Relaxed structures: Fm-3m Co2MnGe(110) on Fd-3m LaPt2(110)

2 cells of Co2MnGe(110) on 1 of LaPt2(110), with [001] along [1-10]; the film is strained by −2.7% and −2.7% in the plane and +3.0% along its normal. The learned potential PET-MAD placed the film on the substrate, for up to three pairs of terminations. DFT then relaxed up to 6 Å on each side of the interface, with the rest of the substrate held and the rest of the film rigid, and the same atoms of each slab alone.

The interface (24 Co, 12 Ge, 10 La, 12 Mn and 20 Pt atoms), relaxed in r2SCAN+rVV10:
78
Lattice="5.516 0 0 0 7.8008 0 0 0 38.4" pbc="T T F"
La 0.001 2.164 6.826
La 2.754 7.602 6.837
Pt 1.381 4.878 7.339
Pt 4.142 4.871 7.341
Pt 2.76 2.642 7.988
Pt 5.515 7.112 7.99
Pt 1.388 0.97 9.638
Pt 4.144 0.982 9.637
La 0.007 3.845 9.786
La 2.763 5.903 9.784
Pt 2.761 2.897 11.059
Pt 0.002 6.853 11.055
La 2.758 0 12.438
La 0 1.95 12.438
Pt 1.379 4.875 12.438
Pt 4.137 4.875 12.438
Pt 2.758 2.925 13.816
Pt 0 6.826 13.816
Pt 1.38 0.973 15.161
Pt 4.138 0.975 15.167
La 5.515 3.827 15.247
La 2.76 5.919 15.245
Pt 2.748 2.841 16.537
Pt 0.008 6.906 16.537
Pt 1.374 4.872 17.805
Pt 4.133 4.874 17.754
La 0.011 2.074 18.338
La 2.736 7.675 18.333
Pt 2.785 2.988 19.193
Pt 5.477 6.758 19.192
Co 2.784 4.817 21.128
Co 5.475 4.908 21.122
Co 5.504 0.924 21.181
Co 2.756 1.001 21.179
Mn 1.318 2.909 21.256
Ge 4.197 2.88 21.278
Mn 1.427 6.815 21.254
Ge 4.063 6.844 21.276
Ge 1.372 0.96 23.226
Mn 4.13 0.96 23.236
Ge 1.372 4.861 23.202
Mn 4.131 4.861 23.211
Co 0.005 2.908 23.291
Co 2.744 2.917 23.259
Co 0 6.805 23.258
Co 2.74 6.813 23.29
Co 2.754 0.958 25.283
Co 5.506 0.96 25.283
Mn 1.376 2.911 25.297
Ge 4.125 2.911 25.294
Co 2.754 4.861 25.277
Co 5.507 4.858 25.277
Mn 1.368 6.809 25.297
Ge 4.136 6.808 25.294
Ge 1.372 0.958 27.322
Mn 4.13 0.958 27.322
Co 2.751 2.909 27.322
Co 5.509 2.909 27.322
Ge 1.372 4.859 27.322
Mn 4.13 4.859 27.322
Co 2.751 6.809 27.322
Co 5.509 6.809 27.322
Co 2.751 0.958 29.386
Co 5.509 0.958 29.386
Mn 1.372 2.909 29.386
Ge 4.13 2.909 29.386
Co 2.751 4.859 29.386
Co 5.509 4.859 29.386
Mn 1.372 6.809 29.386
Ge 4.13 6.809 29.386
Ge 1.372 0.958 31.45
Mn 4.13 0.958 31.45
Co 2.751 2.909 31.45
Co 5.509 2.909 31.45
Ge 1.372 4.859 31.45
Mn 4.13 4.859 31.45
Co 2.751 6.809 31.45
Co 5.509 6.809 31.45

The strained slab of Fm-3m Co2MnGe(110) alone (24 Co, 12 Ge and 12 Mn atoms), relaxed in r2SCAN+rVV10:
48
Lattice="5.516 0 0 0 7.8008 0 0 0 24" pbc="T T F"
Co 2.793 0.933 6.938
Co 5.45 0.933 6.937
Mn 1.363 2.884 6.873
Ge 4.122 2.884 6.894
Co 2.793 4.834 6.938
Co 5.45 4.834 6.937
Mn 1.363 6.784 6.873
Ge 4.122 6.784 6.894
Ge 1.364 0.933 8.933
Ge 1.364 4.833 8.933
Mn 4.122 0.933 8.96
Co 2.738 2.883 8.959
Co 5.505 2.883 8.959
Mn 4.122 4.833 8.96
Co 2.738 6.783 8.959
Co 5.505 6.783 8.959
Co 2.747 0.933 10.993
Co 5.496 0.933 10.994
Mn 1.364 2.883 10.992
Ge 4.122 2.883 10.988
Co 2.747 4.834 10.993
Co 5.496 4.834 10.994
Mn 1.364 6.784 10.992
Ge 4.122 6.784 10.988
Ge 1.364 0.933 13.032
Mn 4.122 0.933 13.032
Co 2.743 2.883 13.032
Co 5.501 2.883 13.032
Ge 1.364 4.833 13.032
Mn 4.122 4.833 13.032
Co 2.743 6.783 13.032
Co 5.501 6.783 13.032
Co 2.743 0.933 15.096
Co 5.501 0.933 15.096
Mn 1.364 2.883 15.096
Ge 4.122 2.883 15.096
Co 2.743 4.833 15.096
Co 5.501 4.833 15.096
Mn 1.364 6.783 15.096
Ge 4.122 6.783 15.096
Ge 1.364 0.933 17.16
Mn 4.122 0.933 17.16
Co 2.743 2.883 17.16
Co 5.501 2.883 17.16
Ge 1.364 4.833 17.16
Mn 4.122 4.833 17.16
Co 2.743 6.783 17.16
Co 5.501 6.783 17.16

The interface (24 Co, 12 Ge, 10 La, 12 Mn and 20 Pt atoms), relaxed in r2SCAN+rVV10:
78
Lattice="5.516 0 0 0 7.8008 0 0 0 40.32" pbc="T T F"
Pt 2.762 3.318 7.44
La 2.757 6.129 8.193
La 5.515 3.688 8.282
Pt 1.363 0.923 8.847
Pt 4.154 0.925 8.846
Pt 0.002 6.496 9.563
Pt 2.758 2.93 10.024
Pt 1.375 4.888 11.287
Pt 4.144 4.886 11.286
La 2.758 7.682 11.324
La 5.514 1.973 11.37
Pt 2.758 2.925 12.694
Pt 0 6.826 12.694
Pt 1.379 0.975 14.073
Pt 4.137 0.975 14.073
La 0 3.9 14.073
La 2.758 5.851 14.073
Pt 2.758 2.988 15.362
Pt 0 6.826 15.477
Pt 1.378 4.873 16.85
Pt 4.138 4.873 16.849
La 2.76 7.788 16.824
La 0.003 1.943 16.865
Pt 2.76 2.789 18.005
Pt 5.514 6.864 18.262
Pt 1.362 1.011 19.734
Pt 4.151 1.009 19.74
La 5.512 3.895 19.695
La 2.754 6.205 19.694
Pt 2.754 3.283 20.539
Mn 2.754 1.211 22.205
Ge 5.513 1.237 22.226
Co 1.311 7.077 22.285
Co 4.198 7.077 22.284
Mn 2.755 5.117 22.445
Co 1.303 3.193 22.545
Co 4.206 3.193 22.544
Ge 5.512 5.157 22.541
Co 1.383 1.231 24.387
Co 4.126 1.231 24.387
Ge 2.755 7.095 24.358
Mn 5.512 7.096 24.417
Ge 2.755 3.17 24.494
Mn 5.512 3.175 24.524
Co 1.392 5.137 24.509
Co 4.117 5.137 24.509
Mn 2.755 1.223 26.465
Ge 5.512 1.222 26.459
Co 1.373 3.178 26.518
Co 4.135 3.178 26.518
Mn 2.755 5.136 26.518
Ge 5.512 5.141 26.511
Co 1.377 7.084 26.473
Co 4.132 7.084 26.473
Co 1.375 1.231 28.532
Co 4.133 1.231 28.532
Ge 2.754 3.181 28.532
Mn 5.512 3.181 28.532
Co 1.375 5.131 28.532
Co 4.133 5.131 28.532
Ge 2.754 7.081 28.532
Mn 5.512 7.081 28.532
Mn 2.754 1.231 30.596
Ge 5.512 1.231 30.596
Co 1.375 3.181 30.596
Co 4.133 3.181 30.596
Mn 2.754 5.131 30.596
Ge 5.512 5.131 30.596
Co 1.375 7.081 30.596
Co 4.133 7.081 30.596
Co 1.375 1.231 32.659
Co 4.133 1.231 32.659
Ge 2.754 3.181 32.659
Mn 5.512 3.181 32.659
Co 1.375 5.131 32.659
Co 4.133 5.131 32.659
Ge 2.754 7.081 32.659
Mn 5.512 7.081 32.659

The interface (24 Co, 12 Ge, 10 La, 12 Mn and 20 Pt atoms), relaxed in r2SCAN+rVV10:
78
Lattice="5.516 0 0 0 7.8008 0 0 0 38.4" pbc="T T F"
Pt 2.758 3.145 6.762
Pt 5.511 6.63 6.752
La 5.513 3.678 7.274
La 2.752 6.09 7.268
Pt 1.379 0.981 8.047
Pt 4.133 0.978 8.047
Pt 2.758 2.953 9.362
Pt 0.004 6.793 9.352
La 5.511 2.036 10.61
La 2.756 7.716 10.61
Pt 1.38 4.877 10.687
Pt 4.142 4.875 10.686
Pt 2.758 2.925 12.043
Pt 0 6.826 12.043
Pt 1.379 0.975 13.422
Pt 4.137 0.975 13.422
La 0 3.9 13.422
La 2.758 5.851 13.422
Pt 2.762 2.972 14.759
Pt 0.005 6.775 14.759
La 2.764 0.026 16.113
La 0.006 1.903 16.122
Pt 1.371 4.87 16.191
Pt 4.129 4.884 16.187
Pt 2.767 2.847 17.513
Pt 5.507 6.914 17.518
La 5.495 3.703 18.786
La 2.729 6.043 18.805
Pt 1.397 0.976 19.011
Pt 4.16 0.97 19.039
Mn 0.066 0.922 21.254
Ge 2.821 0.878 21.279
Co 1.521 2.874 21.268
Co 4.138 2.868 21.298
Co 1.432 6.744 21.321
Co 4.226 6.745 21.294
Mn 0.075 4.808 21.464
Ge 2.835 4.813 21.516
Co 1.439 0.909 23.345
Co 4.216 0.911 23.347
Ge 0.072 2.844 23.344
Mn 2.825 2.851 23.388
Ge 0.067 6.774 23.39
Mn 2.832 6.77 23.365
Co 1.436 4.809 23.459
Co 4.223 4.807 23.459
Mn 0.071 0.913 25.416
Ge 2.829 0.913 25.408
Co 1.449 2.86 25.431
Co 4.208 2.86 25.43
Co 1.456 6.765 25.426
Co 4.202 6.765 25.427
Mn 0.071 4.811 25.463
Ge 2.829 4.811 25.458
Co 1.45 0.905 27.47
Co 4.208 0.905 27.47
Ge 0.071 2.855 27.47
Mn 2.829 2.855 27.47
Co 1.45 4.806 27.47
Co 4.208 4.806 27.47
Ge 0.071 6.756 27.47
Mn 2.829 6.756 27.47
Mn 0.071 0.905 29.534
Ge 2.829 0.905 29.534
Co 1.45 2.855 29.534
Co 4.208 2.855 29.534
Mn 0.071 4.806 29.534
Ge 2.829 4.806 29.534
Co 1.45 6.756 29.534
Co 4.208 6.756 29.534
Co 1.45 0.905 31.598
Co 4.208 0.905 31.598
Ge 0.071 2.855 31.598
Mn 2.829 2.855 31.598
Co 1.45 4.806 31.598
Co 4.208 4.806 31.598
Ge 0.071 6.756 31.598
Mn 2.829 6.756 31.598
